Relaxed point defects in Hg2ZnCdTe4 (I-4)

Each is one defect in a periodic cell, named by the atoms that it adds and removes. Nearby atoms may have rearranged, and its site needn't be the most stable one. Unless it was free, the lattice is the bulk crystal's, which may come from another functional.

Cd in place of one Te atom (Cd7Hg12Te23Zn6, charge +1, atomic moments summing to 0.6 μB), relaxed in r2SCAN+rVV10:
48
Lattice="3.2029 -9.6086 -6.4068 3.2029 9.6086 -6.4068 9.6086 -3.2029 6.4068" pbc="T T T"
Hg 6.322 -3.195 -9.694
Cd 9.765 -0.262 -9.335
Te 4.769 -4.859 -7.957
Te 4.882 1.543 -8
Te 7.822 -1.579 -7.906
Zn 6.63 -6.083 -6.674
Hg 9.623 -3.201 -6.353
Zn 6.353 0.052 -6.43
Zn 6.335 6.401 -6.42
Hg 9.558 3.235 -6.324
Cd 4.746 -7.676 -5.133
Te 14.304 -4.839 -4.929
Te 4.863 -1.483 -4.894
Te 11.275 -1.485 -4.87
Te 7.879 1.514 -4.872
Te 4.856 4.881 -4.876
Te 7.909 -4.878 -4.798
Cd 12.772 3.154 -3.279
Hg 9.524 6.43 -3.253
Hg 9.663 -6.442 -3.196
Cd 12.796 -3.198 -3.23
Cd 6.357 -3.14 -3.216
Hg 3.119 -0.016 -3.24
Hg 9.571 0.012 -3.195
Cd 6.36 3.194 -3.212
Hg 3.325 -6.365 -3.138
Te 11.06 -11.148 -1.554
Te 1.662 -1.767 -1.617
Te 11.106 1.699 -1.557
Te 8.032 4.728 -1.558
Te 8.048 -8.027 -1.517
Te 11.109 -4.692 -1.55
Te 4.761 -4.646 -1.478
Te 8.047 -1.665 -1.54
Te 4.665 1.659 -1.535
Zn 9.601 3.242 -0.054
Zn 9.572 -9.599 -0.044
Zn 9.577 -3.184 -0.031
Hg 0.095 0.003 -0.048
Hg 12.798 0.012 -0.037
Hg 6.446 0.065 0.016
Hg 12.723 -6.354 0.072
Te 11.131 -8.159 1.523
Te 8.079 -4.69 1.533
Te 11.103 -1.671 1.494
Te 4.65 -1.617 1.458
Te 8.129 1.711 1.519
Cd 9.551 -0.065 3.184

Cd in place of one Te atom (Cd7Hg12Te23Zn6, charge -1, atomic moments summing to 0.5 μB), relaxed in r2SCAN+rVV10:
48
Lattice="3.2029 -9.6086 -6.4068 3.2029 9.6086 -6.4068 9.6086 -3.2029 6.4068" pbc="T T T"
Hg 6.331 -3.166 -9.67
Cd 9.486 0.137 -9.387
Hg 7.481 2.116 -9.117
Te 4.836 -4.825 -7.965
Te 4.855 1.547 -7.957
Te 7.861 -1.601 -7.878
Zn 6.591 -6.235 -6.638
Zn 6.275 -0.033 -6.416
Hg 9.656 -3.182 -6.33
Hg 15.964 -3.096 -6.316
Cd 5.054 -7.861 -5.377
Te 7.939 1.508 -5.006
Te 14.227 -4.882 -4.923
Te 11.328 -1.467 -4.858
Te 4.864 4.936 -4.904
Te 7.937 -4.878 -4.849
Te 4.849 -1.562 -4.84
Cd 6.461 3.21 -3.357
Hg 9.638 -6.428 -3.19
Cd 6.341 -3.259 -3.161
Cd 12.787 -3.212 -3.173
Hg 3.127 -0.047 -3.188
Hg 9.531 -0.002 -3.227
Te 4.779 1.708 -1.679
Te 11.041 -11.063 -1.572
Te 4.57 -4.719 -1.568
Te 1.553 -1.705 -1.588
Te 11.106 1.712 -1.615
Te 8.038 4.75 -1.6
Te 11.114 -4.724 -1.484
Te 8.025 -1.688 -1.525
Te 8.131 -8.015 -1.424
Zn 9.569 3.213 -0.093
Hg 6.406 -6.184 -0.031
Zn 9.569 -3.185 0.01
Zn 3.132 -3.114 -0.047
Hg 6.362 0.049 0.009
Hg 12.787 0.057 -0.034
Zn 9.72 -9.483 0.087
Hg 12.666 -6.487 0.162
Te 11.121 -1.659 1.513
Te 4.507 -1.473 1.538
Te 8.1 1.693 1.497
Te 8.081 -4.652 1.629
Te 11.389 -8.376 1.754
Cd 9.702 -6.541 3.042
Hg 6.262 -3.04 3.16
Cd 9.597 -0.011 3.2

Zn in place of one Te atom (Cd6Hg12Te23Zn7, charge -2), relaxed in r2SCAN+rVV10:
48
Lattice="3.2029 -9.6086 -6.4068 3.2029 9.6086 -6.4068 9.6086 -3.2029 6.4068" pbc="T T T"
Hg 6.429 0.263 -12.207
Hg 6.264 -3.186 -9.667
Cd 9.459 0.203 -9.501
Hg 7.366 2.077 -9.257
Te 4.896 -4.907 -7.945
Te 7.865 -1.573 -7.949
Te 4.82 1.527 -7.946
Zn 6.558 -6.388 -6.442
Hg 9.687 -3.13 -6.401
Zn 6.293 -0.047 -6.431
Zn 5.105 -7.793 -5.307
Te 7.946 1.511 -5.028
Te 14.149 -4.943 -4.936
Te 7.989 -4.803 -4.903
Te 11.352 -1.445 -4.885
Te 4.848 4.956 -4.938
Te 4.846 -1.557 -4.846
Cd 6.439 3.216 -3.398
Hg 9.616 -6.375 -3.222
Cd 6.356 -3.265 -3.182
Cd 12.765 -3.237 -3.192
Hg 9.544 -0.005 -3.247
Hg 3.106 -0.082 -3.148
Te 4.771 1.735 -1.717
Te 8.036 4.755 -1.655
Te 4.568 -4.742 -1.615
Te 11.107 1.717 -1.639
Te 11.09 -11.133 -1.516
Te 8.113 -8.009 -1.476
Te 11.115 -4.736 -1.465
Te 8.033 -1.692 -1.535
Te 1.467 -1.627 -1.521
Hg 6.411 -6.181 -0.064
Zn 3.099 -3.116 -0.149
Hg 6.317 0.055 -0.05
Zn 9.512 3.178 -0.125
Zn 9.736 -9.482 0.008
Zn 9.564 -3.19 0.025
Hg 12.752 0.057 -0.019
Hg 12.743 -6.536 0.1
Te 11.103 -1.658 1.532
Te 4.472 -1.485 1.485
Te 8.059 1.662 1.487
Te 8.058 -4.652 1.626
Te 11.37 -8.355 1.716
Cd 9.751 -6.496 3.054
Hg 6.264 -2.946 3.152
Cd 9.554 -0.009 3.233

Zn in place of one Te atom (Cd6Hg12Te23Zn7, charge -4), loosely relaxed in r2SCAN+rVV10:
48
Lattice="3.2029 -9.6086 -6.4068 3.2029 9.6086 -6.4068 9.6086 -3.2029 6.4068" pbc="T T T"
Hg 6.728 0.33 -12.142
Cd 9.342 0.052 -9.76
Hg 6.25 -3.114 -9.674
Te 4.84 -4.848 -7.995
Te 7.906 -1.567 -7.927
Te 4.861 1.558 -7.898
Zn 6.416 -6.362 -6.51
Zn 6.376 -0.006 -6.44
Hg 9.692 -3.082 -6.296
Hg 3.182 3.163 -6.329
Zn 5.502 -7.853 -5.023
Te 14.191 -4.86 -4.988
Te 7.951 -4.828 -4.95
Te 7.98 1.514 -4.953
Te 4.905 -1.531 -4.857
Te 4.871 4.951 -4.898
Te 11.413 -1.388 -4.835
Hg 3.572 -7.034 -3.591
Cd 6.45 3.22 -3.333
Hg 9.449 -6.439 -3.175
Cd 6.359 -3.305 -3.177
Cd 12.841 -3.203 -3.174
Hg 9.593 0.004 -3.176
Hg 3.139 -0.119 -3.128
Te 4.764 1.722 -1.685
Te 4.619 -4.825 -1.619
Te 11.085 -4.718 -1.572
Te 8.045 4.751 -1.58
Te 8.006 -8.175 -1.54
Te 1.581 -1.682 -1.457
Te 8.026 -1.687 -1.53
Te 11.112 1.706 -1.509
Te 11.157 -11.183 -1.397
Zn 9.715 -9.437 -0.051
Hg 6.45 -6.284 -0.106
Zn 3.248 -3.211 -0.136
Zn 9.594 -3.195 -0.017
Hg 6.229 -0.015 0.038
Zn 9.483 3.178 -0.021
Hg 12.745 -6.415 0.058
Te 8.123 -4.715 1.546
Te 7.996 1.643 1.53
Te 11.199 -8.117 1.625
Te 4.664 -1.769 1.562
Te 11.056 -1.703 1.602
Cd 9.677 -6.42 3.192
Hg 6.465 -3.089 3.231
Cd 9.482 -0.032 3.272

Zn in place of one Te atom (Cd6Hg12Te23Zn7, charge +1, atomic moments summing to 0.6 μB), loosely relaxed in r2SCAN+rVV10:
48
Lattice="3.2029 -9.6086 -6.4068 3.2029 9.6086 -6.4068 9.6086 -3.2029 6.4068" pbc="T T T"
Hg 6.31 -3.22 -9.709
Cd 9.767 -0.296 -9.33
Te 4.952 1.571 -8.046
Te 4.761 -4.884 -7.927
Te 7.815 -1.608 -7.904
Zn 6.585 -6.136 -6.606
Hg 3.24 3.205 -6.472
Zn 6.355 0.05 -6.443
Zn 6.335 6.383 -6.407
Hg 9.591 -3.242 -6.313
Hg 9.535 3.238 -6.294
Zn 4.63 -7.606 -5.253
Te 14.363 -4.814 -4.959
Te 4.878 -1.497 -4.895
Te 11.28 -1.504 -4.879
Te 4.875 4.858 -4.851
Te 7.888 -4.915 -4.763
Te 7.878 1.493 -4.846
Hg 3.519 -6.449 -3.27
Cd 12.785 3.142 -3.25
Hg 9.529 6.394 -3.266
Hg 9.681 -6.484 -3.189
Cd 12.846 -3.194 -3.239
Cd 6.362 -3.142 -3.191
Hg 3.135 -0.041 -3.238
Hg 9.598 -0.019 -3.185
Cd 6.355 3.153 -3.165
Te 11.135 -4.694 -1.574
Te 1.669 -1.763 -1.592
Te 11.064 -11.173 -1.548
Te 8.02 -8.028 -1.517
Te 4.75 -4.667 -1.48
Te 8.065 -1.681 -1.516
Te 4.642 1.634 -1.488
Te 11.11 1.686 -1.54
Te 8.022 4.722 -1.544
Zn 9.581 -9.596 -0.049
Zn 9.626 -3.201 -0.022
Hg 0.236 0.088 0.009
Hg 6.474 0.071 0.03
Zn 9.624 3.262 -0.043
Hg 12.702 -6.354 0.096
Te 11.142 -8.181 1.549
Te 8.102 -4.707 1.538
Te 11.151 -1.673 1.487
Te 4.66 -1.622 1.452
Te 8.169 1.705 1.529
Cd 9.566 -0.106 3.193

Zn in place of one Te atom (Cd6Hg12Te23Zn7, charge -1, atomic moments summing to 0.6 μB), relaxed in r2SCAN+rVV10:
48
Lattice="3.2029 -9.6086 -6.4068 3.2029 9.6086 -6.4068 9.6086 -3.2029 6.4068" pbc="T T T"
Hg 6.319 -3.154 -9.657
Cd 9.447 0.163 -9.465
Hg 7.417 2.147 -9.289
Te 4.83 -4.84 -7.969
Te 4.868 1.556 -7.968
Te 7.861 -1.564 -7.893
Zn 6.477 -6.323 -6.563
Zn 6.275 -0.018 -6.41
Hg 3.278 -9.418 -6.289
Hg 9.62 -3.185 -6.343
Zn 5.021 -7.843 -5.362
Te 7.925 1.516 -4.979
Te 7.898 -4.89 -4.868
Te 14.284 -4.831 -4.946
Te 4.841 -1.571 -4.859
Te 11.307 -1.481 -4.865
Te 4.863 4.942 -4.895
Cd 6.437 3.214 -3.328
Hg 9.611 -6.407 -3.198
Cd 6.333 -3.262 -3.163
Cd 12.799 -3.211 -3.186
Hg 3.138 -0.054 -3.195
Hg 9.534 -0.003 -3.223
Te 4.744 1.713 -1.653
Te 11.058 -11.071 -1.552
Te 4.568 -4.753 -1.589
Te 1.561 -1.702 -1.583
Te 11.104 1.715 -1.606
Te 8.035 4.757 -1.592
Te 8.091 -8.024 -1.46
Te 11.113 -4.722 -1.502
Te 8.021 -1.691 -1.528
Zn 3.142 -3.138 -0.063
Zn 9.591 3.246 -0.08
Hg 6.391 -6.207 -0.03
Zn 9.571 -3.188 0.004
Hg 6.365 0.059 -0.002
Hg 12.794 0.059 -0.031
Zn 9.678 -9.489 0.063
Hg 12.66 -6.502 0.132
Te 11.121 -1.662 1.509
Te 4.515 -1.485 1.525
Te 8.098 1.719 1.493
Te 8.071 -4.657 1.615
Te 11.35 -8.37 1.733
Cd 9.69 -6.529 3.052
Hg 6.27 -3.037 3.171
Cd 9.578 -0.004 3.184

Zn in place of one Te atom (Cd6Hg12Te23Zn7, charge -3, atomic moments summing to 0.6 μB), relaxed in r2SCAN+rVV10:
48
Lattice="3.2029 -9.6086 -6.4068 3.2029 9.6086 -6.4068 9.6086 -3.2029 6.4068" pbc="T T T"
Hg 6.251 -3.123 -9.68
Cd 9.315 0.27 -9.602
Hg 6.993 2.265 -9.548
Te 4.891 -4.885 -7.99
Te 7.885 -1.543 -7.943
Te 4.76 1.49 -7.841
Zn 6.534 -6.388 -6.525
Hg 9.698 -3.078 -6.353
Zn 6.331 -0.048 -6.406
Hg 3.43 -9.217 -5.901
Zn 5.343 -7.776 -5.13
Te 14.229 -4.848 -5
Te 7.969 1.505 -4.986
Te 7.978 -4.807 -4.943
Te 4.875 4.971 -4.906
Te 4.87 -1.573 -4.836
Te 11.387 -1.423 -4.833
Cd 6.463 3.23 -3.367
Hg 9.51 -6.422 -3.215
Cd 6.366 -3.301 -3.171
Cd 12.801 -3.266 -3.185
Hg 9.557 -0.01 -3.193
Hg 3.115 -0.106 -3.138
Te 4.797 1.706 -1.726
Te 4.6 -4.767 -1.584
Te 11.109 1.717 -1.578
Te 8.048 4.757 -1.605
Te 11.085 -11.159 -1.507
Te 8.069 -8.097 -1.484
Te 11.106 -4.777 -1.513
Te 1.525 -1.681 -1.506
Te 8.036 -1.71 -1.514
Hg 6.437 -6.234 -0.082
Zn 3.2 -3.126 -0.121
Zn 9.526 3.207 -0.053
Zn 9.736 -9.486 0.001
Zn 9.597 -3.221 0.004
Hg 6.281 0.009 0.014
Hg 12.758 -6.52 0.086
Hg 12.742 0.056 0.073
Te 8.042 1.666 1.501
Te 8.119 -4.717 1.595
Te 11.074 -1.687 1.576
Te 4.538 -1.574 1.558
Te 11.353 -8.324 1.694
Cd 9.755 -6.521 3.103
Hg 6.336 -3.042 3.129
Cd 9.513 -0.013 3.25

One interstitial Cd atom (Cd17Hg32Te64Zn16, charge +2), relaxed in r2SCAN+rVV10:
129
Lattice="12.8114 12.8114 0 -12.8114 12.8114 0 0 12.8114 12.8136" pbc="T T T"
Hg 6.4 19.226 0.011
Te -1.696 4.728 1.521
Te -4.706 8.095 1.51
Te 1.687 8.081 1.495
Te -8.09 11.129 1.532
Te -1.693 11.132 1.51
Te 4.722 11.15 1.486
Te -11.131 14.489 1.529
Te -4.708 14.477 1.465
Te 1.699 14.492 1.497
Te 8.104 14.502 1.518
Te -8.118 17.503 1.512
Te -1.672 17.55 1.509
Te 4.72 17.536 1.519
Te -4.697 20.933 1.502
Te 1.702 20.899 1.507
Te -1.673 23.944 1.532
Cd -6.411 19.223 3.1
Cd 3.088 6.386 3.208
Hg -0.05 9.538 3.154
Hg 6.39 9.76 3.219
Cd -9.61 12.8 3.188
Cd -3.237 12.785 3.171
Cd 3.221 12.821 3.176
Cd 9.598 12.8 3.177
Hg -6.401 15.806 3.201
Hg 0.052 16.04 3.158
Hg 6.407 16.008 3.182
Hg 12.778 15.991 3.18
Cd -3.113 19.21 3.21
Cd 3.212 19.213 3.181
Cd 9.596 19.211 3.187
Hg 0.033 22.398 3.179
Hg 6.407 22.379 3.181
Te -4.902 11.295 4.846
Te 1.477 11.309 4.777
Te -1.499 14.314 4.774
Te 4.875 14.341 4.848
Te -1.556 7.926 4.865
Te -7.987 14.332 4.904
Te -4.842 17.641 4.894
Te -11.33 17.677 4.876
Te 1.534 17.708 4.858
Te 7.912 17.71 4.852
Te 4.868 20.743 4.855
Te -8.01 20.794 4.904
Te -1.518 20.766 4.865
Te -4.854 24.117 4.901
Te 1.508 24.12 4.855
Te -1.545 27.136 4.852
Zn 0.002 12.821 6.345
Zn -0.018 6.425 6.373
Hg -3.217 9.632 6.403
Zn -6.408 12.806 6.364
Zn 6.41 12.854 6.369
Hg 3.192 16 6.405
Hg 9.594 16.022 6.377
Zn -6.401 19.23 6.399
Zn 0.017 19.237 6.355
Zn 6.401 19.235 6.373
Hg 3.185 22.427 6.381
Zn -0.01 25.64 6.376
Hg -3.176 22.414 6.451
Hg 3.148 28.836 6.45
Hg 2.957 9.835 6.615
Hg -2.94 15.75 6.664
Te -1.494 11.296 7.898
Te 1.501 14.329 7.914
Te -7.914 17.698 7.898
Te 4.909 17.691 7.904
Te -1.499 17.753 7.932
Te -4.89 20.739 7.922
Te 1.521 20.737 7.924
Te 7.915 20.745 7.921
Te -7.886 24.124 7.917
Te -1.493 24.115 7.933
Te 4.895 24.101 7.905
Te 1.501 27.124 7.949
Te -4.884 27.151 7.929
Te -1.509 30.508 7.904
Te -4.926 14.311 7.95
Te -11.291 20.684 7.952
Hg 3.211 19.177 9.547
Hg 9.601 19.199 9.547
Hg 3.194 12.802 9.588
Cd -6.418 16.031 9.597
Cd 0.007 16.025 9.591
Cd 6.403 16.01 9.581
Hg -9.55 19.181 9.634
Hg -3.242 19.202 9.623
Cd -6.42 22.392 9.589
Cd 0.008 22.406 9.593
Cd 6.396 22.413 9.576
Cd 12.796 22.392 9.583
Hg -3.206 25.607 9.594
Hg 3.215 25.585 9.595
Hg 9.624 25.576 9.596
Cd -0.02 28.82 9.589
Te -1.691 14.51 11.247
Te 4.681 20.927 11.238
Te -11.148 23.933 11.246
Te -4.74 23.931 11.242
Te 4.706 27.321 11.25
Te -1.693 33.685 11.248
Te -4.749 17.529 11.278
Te 1.662 17.573 11.255
Te -8.093 20.921 11.283
Te -1.701 20.918 11.251
Te 1.67 23.936 11.267
Te 8.05 23.941 11.259
Te -8.081 27.31 11.252
Te -1.695 27.314 11.264
Te -4.705 30.324 11.25
Te 1.668 30.338 11.25
Hg 6.386 19.216 12.592
Zn 3.092 15.934 12.692
Zn 9.702 22.516 12.696
Hg -0.011 12.816 12.775
Zn -3.2 16.018 12.787
Hg -0.049 19.23 12.799
Zn -3.214 22.438 12.783
Zn 3.186 22.434 12.8
Zn -9.621 22.451 12.795
Hg -6.429 25.581 12.782
Hg -0.01 25.625 12.799
Hg 6.409 25.678 12.787
Zn -3.176 28.837 12.806
Zn 3.198 28.843 12.786
Hg 0.023 32.034 12.794

One interstitial Zn atom (Cd16Hg32Te64Zn17, charge +2), relaxed in r2SCAN+rVV10:
129
Lattice="12.8114 12.8114 0 -12.8114 12.8114 0 0 12.8114 12.8136" pbc="T T T"
Hg 6.133 6.439 0.01
Zn 3.244 16.042 -0.001
Hg 0.249 19.179 0.028
Zn -3.207 19.211 0.073
Te 1.675 14.477 1.448
Te -1.677 4.731 1.531
Te -4.718 8.091 1.517
Te 1.681 8.086 1.514
Te -8.085 11.136 1.532
Te 4.744 11.149 1.48
Te -11.125 14.493 1.516
Te -4.727 14.488 1.511
Te 8.107 14.529 1.531
Te 4.733 17.547 1.532
Te -1.67 17.552 1.526
Te -4.74 20.894 1.514
Te -1.673 23.948 1.523
Te -1.691 11.102 1.554
Te -8.105 17.477 1.593
Te 1.718 20.971 1.56
Cd 3.191 12.802 3.148
Cd -3.211 6.397 3.175
Cd 3.158 6.384 3.177
Hg 0.024 9.578 3.219
Cd -9.621 12.801 3.181
Cd -3.218 12.796 3.174
Cd 9.6 12.804 3.167
Hg -6.382 15.917 3.247
Hg 6.392 15.989 3.213
Cd 3.229 19.234 3.176
Hg 6.409 22.391 3.192
Hg -0.014 22.452 3.229
Hg -0.008 28.788 3.19
Cd -3.217 19.207 3.303
Hg 6.177 9.779 3.423
Hg 0.303 15.73 3.486
Te -1.537 7.915 4.854
Te -4.907 11.316 4.852
Te 1.508 11.326 4.857
Te -7.963 14.308 4.887
Te -1.599 14.322 4.91
Te 4.855 14.321 4.853
Te -11.315 17.694 4.858
Te -4.916 17.684 4.887
Te 7.91 17.719 4.851
Te 1.553 17.763 4.892
Te -7.983 20.683 4.895
Te 4.876 20.749 4.871
Te -1.527 20.764 4.875
Te -4.852 24.128 4.896
Te 1.52 24.13 4.877
Te -1.534 27.121 4.851
Hg -3.203 9.629 6.338
Hg 9.58 15.999 6.33
Zn -0.007 6.413 6.373
Hg 3.163 9.626 6.405
Zn -6.407 12.819 6.406
Zn -0.015 12.818 6.409
Zn 6.401 12.845 6.395
Hg -9.627 16.025 6.397
Hg 3.218 16.012 6.424
Zn -6.39 19.23 6.423
Zn -0.017 19.247 6.405
Zn 6.412 19.24 6.378
Hg 3.193 22.425 6.401
Zn -0.002 25.643 6.4
Hg -3.229 16.056 6.479
Hg -3.206 22.401 6.459
Te -1.527 11.283 7.93
Te 1.517 14.34 7.934
Te -7.909 17.685 7.917
Te -1.495 17.717 7.942
Te 4.901 17.731 7.924
Te -11.293 20.711 7.933
Te 1.511 20.753 7.931
Te 7.9 20.796 7.904
Te -7.915 24.108 7.909
Te -1.498 24.108 7.926
Te 4.892 24.105 7.926
Te 1.524 27.142 7.936
Te -4.874 27.154 7.937
Te -1.483 30.453 7.877
Te -4.899 14.328 7.95
Te -4.896 20.737 7.96
Hg 9.589 19.167 9.389
Cd 0.064 9.644 9.546
Cd 6.31 15.943 9.537
Hg -3.191 12.812 9.603
Hg 3.206 12.786 9.583
Cd -0.002 16.002 9.601
Hg -9.549 19.214 9.587
Hg -3.195 19.198 9.617
Hg 3.145 19.165 9.579
Cd -6.43 22.422 9.597
Cd 0.003 22.421 9.607
Cd 6.401 22.445 9.608
Hg -3.21 25.562 9.592
Hg 3.208 25.601 9.597
Cd -0.016 28.778 9.599
Cd 6.385 28.807 9.612
Te 4.653 20.949 11.213
Te 1.723 30.299 11.212
Te -1.705 14.526 11.27
Te -4.743 17.533 11.259
Te 1.654 17.535 11.282
Te -8.095 20.917 11.278
Te -1.697 20.927 11.264
Te -4.741 23.929 11.267
Te 8.091 23.943 11.261
Te -11.152 23.955 11.281
Te 1.668 23.953 11.274
Te -8.113 27.314 11.287
Te -1.716 27.305 11.254
Te 4.714 27.299 11.282
Te -4.759 30.411 11.287
Te -1.686 33.644 11.282
Hg -0.028 12.849 12.796
Zn 3.18 16.036 12.804
Zn -3.209 16.056 12.804
Hg -6.399 19.218 12.799
Hg -0.037 19.233 12.792
Zn -3.211 22.428 12.805
Zn 3.17 22.428 12.812
Zn -9.591 22.459 12.783
Zn 9.63 22.476 12.791
Hg -6.417 25.602 12.793
Hg -0.084 25.571 12.773
Hg 6.464 25.668 12.784
Zn -3.219 28.787 12.794

Te in place of one Zn atom (Cd16Hg32Te65Zn15, charge +2), relaxed in r2SCAN+rVV10:
128
Lattice="12.8114 12.8114 0 -12.8114 12.8114 0 0 12.8114 12.8136" pbc="T T T"
Hg 6.4 6.406 0.001
Zn -9.604 9.646 0.004
Zn -3.193 9.627 0.018
Zn 3.193 9.598 0.021
Hg -6.428 12.834 0.016
Hg 6.41 12.81 0.025
Zn -9.604 16.016 0.015
Zn -3.197 16.043 0.016
Zn 3.196 16.042 0.008
Hg -0.017 12.825 0.105
Te -1.703 4.762 1.516
Te -4.714 8.091 1.523
Te 4.704 11.139 1.537
Te -11.116 14.457 1.518
Te -4.697 14.486 1.529
Te 1.713 14.506 1.55
Te 8.097 14.514 1.523
Te -8.092 17.536 1.541
Te 4.722 17.548 1.535
Te -4.695 20.888 1.53
Te 1.724 20.879 1.505
Te -1.684 23.975 1.498
Te 1.695 8.071 1.551
Te -8.1 11.143 1.557
Te -1.691 11.118 1.573
Te -1.673 17.54 1.557
Hg -0.149 22.254 3.033
Hg 0.078 3.266 3.085
Cd 9.535 12.744 3.147
Hg 6.366 9.544 3.155
Hg -6.377 9.622 3.185
Hg 0.013 9.574 3.22
Cd -3.208 12.806 3.222
Cd 3.202 12.801 3.229
Hg -6.398 15.991 3.178
Hg 0 15.987 3.216
Hg 6.376 15.977 3.191
Cd -9.6 19.197 3.223
Cd -3.221 19.181 3.216
Cd 3.193 19.192 3.215
Cd 9.603 19.228 3.213
Cd 3.199 25.631 3.217
Te -1.734 27.349 4.685
Te 7.879 17.725 4.842
Te 4.9 20.731 4.833
Te 1.623 23.853 4.791
Te -4.95 24.115 4.845
Te -1.533 7.923 4.88
Te -4.886 11.294 4.884
Te 1.5 11.305 4.876
Te -7.928 14.318 4.867
Te -1.529 14.33 4.879
Te 4.872 14.336 4.888
Te -11.313 17.696 4.885
Te -4.915 17.698 4.883
Te 1.519 17.696 4.879
Te -7.937 20.735 4.889
Te -1.528 20.714 4.891
Hg -3.399 22.283 6.244
Hg -9.521 16.1 6.328
Zn -0.004 6.434 6.408
Hg -3.193 9.617 6.423
Hg 3.18 9.62 6.391
Zn -6.372 12.845 6.396
Zn 0 12.828 6.411
Zn 6.376 12.813 6.418
Hg -3.217 16.012 6.385
Hg 3.189 16.013 6.436
Zn -6.398 19.238 6.425
Zn 0.014 19.197 6.41
Zn 6.401 19.24 6.399
Te 0.019 25.632 6.414
Hg 9.496 16.142 6.502
Hg 3.353 22.239 6.611
Te -1.498 11.293 7.935
Te -4.874 14.336 7.949
Te -1.509 17.686 7.922
Te 4.897 17.707 7.929
Te -11.286 20.738 7.94
Te 7.941 20.73 7.936
Te -7.928 24.097 7.935
Te 4.945 24.106 7.942
Te -4.896 27.138 7.944
Te -1.49 30.512 7.945
Te 1.519 14.328 7.953
Te -7.904 17.724 7.96
Te -4.891 20.711 8.004
Te 1.506 20.694 7.99
Te -1.709 23.967 8.043
Te 1.807 27.246 8.162
Cd -6.388 16.012 9.596
Cd 0 16.005 9.602
Cd 6.395 16.015 9.612
Hg -3.154 19.162 9.636
Cd -6.429 22.424 9.612
Cd 0.041 22.388 9.641
Cd 6.44 22.384 9.622
Hg -9.604 25.608 9.61
Hg 9.615 25.585 9.603
Cd -0.008 28.839 9.624
Hg -3.205 32.008 9.628
Hg 3.196 32.032 9.626
Cd 0 35.213 9.599
Hg 3.234 19.15 9.669
Hg 3.377 25.435 9.818
Hg -3.292 25.732 9.755
Te -1.704 14.514 11.266
Te -4.735 17.541 11.285
Te 1.656 17.512 11.303
Te -8.102 20.924 11.292
Te -1.696 20.927 11.281
Te 4.716 20.916 11.285
Te -11.134 23.927 11.266
Te -4.752 23.924 11.305
Te 1.632 23.929 11.34
Te 8.08 23.944 11.287
Te -8.099 27.316 11.28
Te -1.649 27.333 11.32
Te 4.752 27.351 11.313
Te -4.732 30.337 11.284
Te 1.677 30.353 11.286
Te -1.687 33.725 11.277
Hg 0.002 12.827 12.73
Zn -3.201 16.033 12.808
Hg -6.416 19.23 12.811
Hg -0.001 19.243 12.803
Zn 9.603 22.428 12.806
Hg -0.025 32.023 12.799
